Relaxed structures: amorphous Hf64Al36 oxynitride with 23% N

A learned potential made each cell by melting and quenching, and DFT then relaxed it at 0 K.

A cell of the glass, with its volume free (Al14Hf24N14O48), relaxed in r2SCAN+rVV10:
100
Lattice="10.5156 0 0 0 10.5156 0 0 0 10.5156" pbc="T T T"
O 8.134 9.168 0.064
O 0.557 0.779 0.371
O 7.085 1.066 0.404
O 3.932 3.098 0.444
Al 3.554 4.789 0.723
O 0.277 8.448 0.708
O 3.279 10.357 0.69
Hf 1.384 6.856 0.937
Al 5.241 7.125 1.02
N 3.384 7.675 1.146
O 9.587 2.664 1.199
Hf 7.568 3.017 1.152
O 10.239 5.584 1.229
Al 7.515 10.158 1.416
Hf 8.424 6.475 1.765
N 4.825 5.51 1.954
O 2.205 5.081 2.06
O 5.935 2.612 2.22
O 6.605 7.554 2.237
Hf 0.161 0.899 2.362
Hf 0.425 3.944 2.359
N 1.703 2.313 2.484
Hf 3.05 9.332 2.514
O 8.786 0.067 2.571
N 7.87 4.694 2.566
O 6.23 10.089 2.661
O 1.639 7.563 2.985
Al 5.596 1.173 3.214
Hf 5.874 4.355 3.342
Hf 3.364 6.361 3.338
O 1.333 10.093 3.317
O 3.963 0.574 3.351
O 9.302 7.238 3.378
O 9.889 2.123 3.816
O 0.221 4.927 4.029
N 4.123 8.263 3.998
Hf 6.208 8.433 4.06
Hf 2.661 1.853 4.249
O 4.334 3.132 4.278
O 6.753 1.73 4.415
Hf 0.293 8.239 4.479
Hf 8.599 0.848 4.706
O 4.869 5.624 4.708
Hf 8.849 5.445 4.761
O 7.037 4.373 5.117
O 2.487 5.733 5.126
O 7.359 6.912 5.059
O 7.219 9.771 5.379
N 9.851 9.84 5.357
O 2.151 3.332 5.55
Al 3.695 4.327 5.583
Al 1.049 4.706 5.718
O 2.479 0.623 5.941
N 9.868 6.92 5.941
O 5.667 8.189 6.111
N 1.593 8.398 6.127
O 9.872 4.246 6.174
Hf 3.584 8.078 6.197
O 5.22 0.928 6.335
Hf 6.408 2.671 6.309
O 8.329 1.927 6.425
Hf 6.078 5.892 6.591
Hf 8.37 8.332 6.561
Al 5.829 9.838 6.873
Hf 0.76 10.344 6.874
N 4.804 3.937 7.006
Al 9.587 2.871 7.244
Al 3.686 0.776 7.26
O 0.319 1.673 7.261
O 4.132 6.474 7.26
O 7.231 4.437 7.498
O 1.587 5.176 7.608
Hf 0.551 7.247 7.603
N 4.109 9.51 7.674
N 7.406 7.027 7.907
N 9.883 8.876 7.968
O 7.026 9.758 8.221
O 6.492 2.014 8.356
Al 3.093 5.862 8.597
N 3.616 1.771 8.757
N 9.54 3.624 8.92
O 2.327 7.496 8.901
O 1.599 10.055 8.899
Hf 5.019 3.289 9.024
Hf 8.189 5.277 9.003
O 10.149 6.146 9.093
Al 7.399 0.757 9.156
Al 0.647 4.594 9.164
O 9.136 0.901 9.311
Al 7.091 8.129 9.418
O 4.422 5.241 9.621
Hf 3.437 9.043 9.592
Hf 10.205 9.691 9.814
Al 10.141 2.229 9.995
O 1.199 3.081 10.05
O 2.067 5.377 10.127
O 5.426 8.231 10.09
O 6.892 3.987 10.168
Hf 2.616 1.689 10.482
O 7.524 6.606 10.474

A cell of the glass, with its volume free (Al13Hf25N15O47), relaxed in r2SCAN+rVV10:
100
Lattice="10.704 0 0 0 10.704 0 0 0 10.704" pbc="T T T"
O 5.133 6.84 0.076
O 6.135 3.791 0.193
O 9.013 5.344 0.235
Al 4.292 0.476 0.624
Hf 6.266 8.599 0.636
O 2.983 1.808 0.804
Al 4.336 3.179 0.831
Al 2.093 8.789 0.792
Hf 9.376 7.43 0.925
O 7.36 6.954 1.086
O 0.491 1.27 1.259
Hf 3.479 6.054 1.345
O 5.373 1.665 1.498
Hf 10.587 4.605 1.595
O 8.293 9.166 1.6
N 0.374 8.654 1.714
Hf 7.294 2.349 1.816
O 3.064 10.204 1.755
Hf 9.993 10.39 1.833
O 9.075 3.352 2.227
O 4.187 4.294 2.175
O 2.749 7.812 2.162
O 1.711 5.508 2.341
O 5.755 9.478 2.389
N 9.855 6.313 2.572
Hf 2.12 1.078 2.683
N 8.307 0.811 2.815
O 0.875 3.168 2.811
O 4.813 6.686 2.877
Al 7.39 9.763 3.146
O 6.547 3.987 3.324
Hf 1.004 7.235 3.317
Hf 4.031 8.732 3.416
Al 5.086 5.025 3.481
O 0.339 0.442 3.553
Hf 9.951 2.169 3.703
O 3.202 2.344 3.691
Al 8.857 6.856 4.119
O 7.607 8.116 4.052
Hf 2.041 3.994 4.435
O 3.302 10.518 4.36
O 2.373 8.098 4.62
O 6.801 10.298 4.723
O 3.919 4.913 4.811
O 10.247 7.814 4.767
O 8.505 5.272 4.906
Al 7.156 3.891 4.993
N 0.956 5.631 5.123
O 8.514 2.653 5.221
O 4.879 8.441 5.214
Hf 4.063 1.484 5.35
N 0.417 2.865 5.291
N 5.897 2.303 5.49
Al 6.6 8.662 5.551
Hf 7.318 1.08 5.925
Hf 10.114 4.572 6.001
O 6.264 4.93 6.131
Al 0.523 7.2 6.153
N 2.94 2.911 6.341
Hf 3.149 9.124 6.334
O 7.265 7.438 6.675
Hf 4.257 4.526 6.819
O 6.693 9.819 7.093
N 3.848 0.332 7.155
Hf 1.001 2.276 7.226
O 10.031 6.334 7.208
N 1.368 8.466 7.173
Al 7.019 5.851 7.469
O 7.701 1.48 7.911
N 10.642 3.807 7.88
N 4.246 8.399 7.903
N 2.813 5.377 8.008
O 9.207 9.394 8.003
O 5.055 3.118 8.109
Al 7.696 8.472 8.09
O 0.212 0.684 8.343
Al 3.795 1.876 8.259
O 5.527 5.769 8.479
N 7.872 4.471 8.583
Hf 5.171 10.022 8.575
Hf 0.345 9.025 8.76
N 2.211 2.437 8.982
Hf 9.844 5.362 9.017
Hf 3.814 6.812 9.016
O 7.846 6.939 9.02
Hf 6.785 2.877 9.092
Hf 8.503 0.206 9.3
Al 2.147 4.264 9.353
O 4.78 1.155 9.635
N 7.07 9.512 9.646
O 10.408 7.41 9.819
O 1.85 9.875 10.03
Hf 1.22 1.058 10.13
Hf 6.874 5.672 10.313
O 0.683 4.609 10.384
O 2.521 7.282 10.528
O 10.013 10.405 10.476
O 7.84 1.743 10.584
O 3.455 4.503 10.572
O 4.613 9.551 10.6

A cell of the glass, with its volume free (Al14Hf24N14O48), relaxed in r2SCAN+rVV10:
100
Lattice="10.6449 0 0 0 10.6449 0 0 0 10.6449" pbc="T T T"
O 2.524 7.068 0.043
O 8.073 7.337 0.28
N 1.973 9.814 0.429
N 3.325 2.328 0.535
Al 8.533 0.798 0.695
N 0.983 4.583 0.671
Al 5.035 2.657 0.755
O 8.817 4.963 0.805
Hf 3.695 8.519 0.962
Al 2.575 0.826 1.222
Al 4.86 5.646 1.224
O 0.307 7.674 1.155
Hf 10.173 3.322 1.28
O 4.31 10.385 1.282
O 0.878 1.739 1.41
O 5.767 4.142 1.463
N 5.625 7.451 1.479
N 7.208 10.218 1.467
O 9.822 10.335 1.471
Hf 1.567 6.141 1.717
O 8.419 2.175 2.07
Hf 8.081 6.441 2.126
O 5.644 1.828 2.23
Hf 0.876 9.338 2.247
Al 5.664 0.102 2.329
O 3.499 5.738 2.314
N 2.686 8.224 2.753
Hf 6.912 3.215 2.915
N 2.194 0.323 3.123
Hf 8.617 9.979 3.071
Al 0.817 1.51 3.172
Al 5.912 8.085 3.242
O 0.22 3.18 3.331
O 6.925 5.244 3.293
O 9.502 5.913 3.499
N 7.768 8.097 3.456
O 1.368 5.767 3.765
O 10.255 8.765 3.764
Al 3.3 9.715 3.889
N 5.215 9.757 3.859
O 10.124 0.728 4.033
Hf 3.108 6.764 4.31
O 5.194 6.988 4.381
O 7.617 0.458 4.469
O 5.974 3.278 4.665
Hf 10.642 4.553 4.712
Al 5.785 5.254 4.713
Hf 9.258 7.435 4.95
O 4.025 5.023 5.001
O 8.884 3.327 5.305
O 2.79 8.761 5.294
Hf 9.14 1.356 5.651
Hf 6.439 9.87 5.695
O 3.491 2.672 5.955
Al 5.257 2.429 6.081
O 6.898 5.599 6.056
O 9.573 5.665 6.109
O 2.095 6.473 6.184
O 7.797 8.141 6.208
O 1.118 4.052 6.382
N 10.572 8.025 6.592
Al 1.778 8.239 6.623
N 5.625 0.705 6.742
O 0.213 1.29 6.745
Hf 3.149 4.739 6.757
O 5.241 8.599 6.844
O 8.416 10.527 6.917
Hf 2.088 1.956 7.226
Hf 8.063 4.231 7.173
N 6.181 3.307 7.433
Hf 6.29 6.917 7.472
O 2.82 0.248 7.611
Hf 0.302 5.974 7.645
O 8.547 2.257 7.717
N 4.589 5.822 7.828
Hf 9.104 8.853 7.832
Hf 4.214 9.634 8.198
O 3.471 3.314 8.336
N 2.469 8.215 8.341
Hf 6.664 1.387 8.475
O 9.607 4.751 8.572
O 2.004 5.418 8.63
O 7.311 5.607 8.737
O 7.349 8.293 8.69
Hf 9.998 1.254 8.756
Al 5.164 4.139 8.789
O 10.521 9.919 8.895
O 1.112 2.309 9.019
Al 3.416 6.624 9.109
O 10.024 7.182 9.116
O 5.622 10.465 9.389
O 8.176 0.31 9.614
O 4.743 8.103 9.695
Al 8.759 5.927 9.845
O 5.891 2.707 9.863
Hf 1.034 8.503 9.87
Hf 2.311 3.617 10.077
O 4.231 5.078 10.245
O 9.484 2.152 10.466
Hf 6.653 8.81 10.539

A cell of the glass, with its volume free (Al13Hf25N15O47), relaxed in r2SCAN+rVV10:
100
Lattice="10.6547 0 0 0 10.6547 0 0 0 10.6547" pbc="T T T"
Hf 6.354 0.685 0.005
Al 1.65 10.509 0.168
Hf 4.895 5.683 0.326
Hf 4.115 8.912 0.293
O 9.496 7.391 0.641
Hf 7.869 8.68 0.587
O 2.254 7.486 0.71
O 0.841 3.683 0.752
Al 0.497 7.864 1.045
O 0.453 0.754 1.269
Al 9.389 0.372 1.412
N 8.712 4.792 1.404
N 6.004 9.58 1.363
N 3.222 5.133 1.506
O 2.792 10.092 1.481
Hf 7.317 3.236 1.558
O 0.7 6.052 1.79
O 7.079 7.202 1.829
O 6.008 1.584 1.912
Al 10.453 4.535 1.9
N 5.842 4.588 1.94
O 4.365 7.48 1.879
O 8.869 1.895 2.124
O 8.948 9.516 2.307
Hf 2.504 6.852 2.695
Hf 4.092 3.855 2.765
Al 5.786 8.005 2.772
O 0.737 8.362 2.789
Hf 1.713 0.566 3.04
Hf 7.496 5.655 3.166
Hf 6.372 0.299 3.421
N 2.761 2.308 3.353
O 0.077 3.837 3.485
Al 9.748 8.393 3.456
N 7.627 3.68 3.868
O 2.654 5.125 3.995
O 5.832 6.549 4.048
O 8.99 6.835 3.977
Hf 9.361 2.416 4.182
Al 1.654 3.606 4.22
O 5.98 9.088 4.172
O 8.102 0.689 4.374
O 2.947 10.395 4.398
N 0.288 1.041 4.493
O 3.215 7.655 4.53
O 4.846 4.101 4.749
N 5.455 1.438 4.821
Al 6.313 3.132 5.005
O 9.614 8.965 5.115
Hf 4.193 6.018 5.259
Hf 3.383 1.539 5.43
Al 8.718 10.336 5.7
O 1.952 2.933 5.796
Al 2.973 9.342 5.861
Al 5.978 8.646 5.969
O 9.817 3.097 6.064
Hf 9.257 7.198 6.2
O 0.02 5.85 6.34
O 7.159 9.917 6.411
O 7.268 7.374 6.469
O 4.634 9.889 6.492
Hf 0.508 1.515 6.649
O 6.991 2.715 6.588
N 2.158 0.269 6.841
O 4.903 7.296 6.773
Hf 6.009 0.902 6.876
O 3.219 5.264 6.87
O 9.324 0.595 7.019
O 2.246 8.245 7.048
N 4.297 2.15 7.456
Hf 10.18 4.441 7.58
O 5.64 4.695 7.723
O 9.824 8.329 7.702
Al 3.981 3.985 7.91
N 8.323 5.261 8.012
O 0.986 3.039 8.121
Hf 6.497 6.536 8.203
Hf 3.287 6.849 8.217
Hf 7.198 3.461 8.518
Hf 0.85 8.9 8.503
Hf 3.315 0.662 8.588
O 7.087 1.108 8.574
Al 8.902 0.793 8.812
O 0.084 0.482 8.96
O 9.134 2.648 9.028
O 1.478 6.992 9.082
N 3.463 4.926 9.476
O 2.649 9.517 9.494
O 10.522 5.12 9.584
N 4.799 7.356 9.617
O 7.646 7.596 9.557
O 4.919 10.479 9.623
Hf 0.587 2.332 9.935
O 6.715 5.199 9.972
N 2.364 1.472 10.102
Hf 8.739 5.846 10.213
O 6.602 2.715 10.376
N 8.352 0.013 10.544
Hf 1.781 5.441 10.572
O 0.428 9.196 10.551
